Relaxed surfaces of Sc2BiO (P4/nmm)

Miller indices refer to the conventional cell with roughly a = 4.3 Å, c = 8.4 Å. A slab's termination, or an adsorbate's site, needn't be the most stable one. Unless it was free, the lattice is the bulk crystal's, which may come from another functional.

A (001) slab (2 Bi, 2 O and 4 Sc atoms), relaxed in RPBE:
8
Lattice="4.2886 0 0 0 4.2886 0 0 0 20.4117" pbc="T T F"
Bi 3.216 3.216 7.272
Sc 1.072 1.072 7.567
O 1.072 1.072 9.637
Sc 3.216 1.072 10.206
Sc 1.072 3.216 10.206
O 3.216 3.216 10.775
Sc 3.216 3.216 12.845
Bi 1.072 1.072 13.14

A (001) slab with H added as an adsorbate (4 Bi, 1 H, 4 O and 8 Sc atoms), relaxed in RPBE with the first 10 atoms held:
17
Lattice="4.2886 4.2886 0 -4.2886 4.2886 0 0 0 20.4117" pbc="T T F"
Bi -1.072 3.216 6.022
Bi 3.216 3.216 6.022
Sc 1.072 1.072 6.317
Sc 1.072 5.361 6.317
O 1.072 1.072 8.387
O 1.072 5.361 8.387
Sc -1.072 1.072 8.956
Sc -3.216 3.216 8.956
Sc 1.072 3.216 8.956
Sc -1.072 5.361 8.956
O -1.07 3.219 9.506
O 3.226 3.226 9.465
Sc -1.046 3.242 11.573
Sc 3.139 3.139 11.71
Bi 1.033 1.033 11.789
Bi 1.082 5.37 11.801
H 3.59 3.59 13.454

A (001) slab (4 Bi, 4 O and 8 Sc atoms), relaxed in RPBE with the first 10 atoms held:
16
Lattice="4.2886 4.2886 0 -4.2886 4.2886 0 0 0 20.4117" pbc="T T F"
Bi -1.072 3.216 6.022
Bi 3.216 3.216 6.022
Sc 1.072 1.072 6.317
Sc 1.072 5.361 6.317
O 1.072 1.072 8.387
O 1.072 5.361 8.387
Sc -1.072 1.072 8.956
Sc -3.216 3.216 8.956
Sc 1.072 3.216 8.956
Sc -1.072 5.361 8.956
O -1.072 3.214 9.521
O 3.216 3.219 9.521
Sc -1.072 3.188 11.592
Sc 3.217 3.245 11.592
Bi -3.197 5.361 11.87
Bi 1.053 5.361 11.898

A (001) slab with OH added as an adsorbate (4 Bi, 1 H, 5 O and 8 Sc atoms), relaxed in RPBE with the first 10 atoms held:
18
Lattice="4.2886 4.2886 0 -4.2886 4.2886 0 0 0 20.4117" pbc="T T F"
Bi -1.072 3.216 6.022
Bi 3.216 3.216 6.022
Sc 1.072 1.072 6.317
Sc 1.072 5.361 6.317
O 1.072 1.072 8.387
O 1.072 5.361 8.387
Sc -1.072 1.072 8.956
Sc -3.216 3.216 8.956
Sc 1.072 3.216 8.956
Sc -1.072 5.361 8.956
O -1.072 3.216 9.483
O -1.071 7.505 9.487
Sc -1.083 3.224 11.552
Bi 1.067 1.082 11.723
Bi 1.072 5.359 11.724
Sc -1.069 7.505 11.86
O 3.217 3.224 13.737
H 3.179 3.264 14.698

A (001) slab with N added as an adsorbate (4 Bi, 1 N, 4 O and 8 Sc atoms), relaxed in RPBE with the first 10 atoms held:
17
Lattice="4.2886 4.2886 0 -4.2886 4.2886 0 0 0 20.4117" pbc="T T F"
Bi -1.072 3.216 6.022
Bi 3.216 3.216 6.022
Sc 1.072 1.072 6.317
Sc 1.072 5.361 6.317
O 1.072 1.072 8.387
O 1.072 5.361 8.387
Sc -1.072 1.072 8.956
Sc -3.216 3.216 8.956
Sc 1.072 3.216 8.956
Sc -1.072 5.361 8.956
O -1.113 3.213 9.445
O -1.032 7.501 9.445
N 1.072 3.822 10.949
Sc -0.728 3.251 11.545
Sc 2.873 3.251 11.545
Bi -3.216 5.05 12.07
Bi 1.072 5.935 12.101
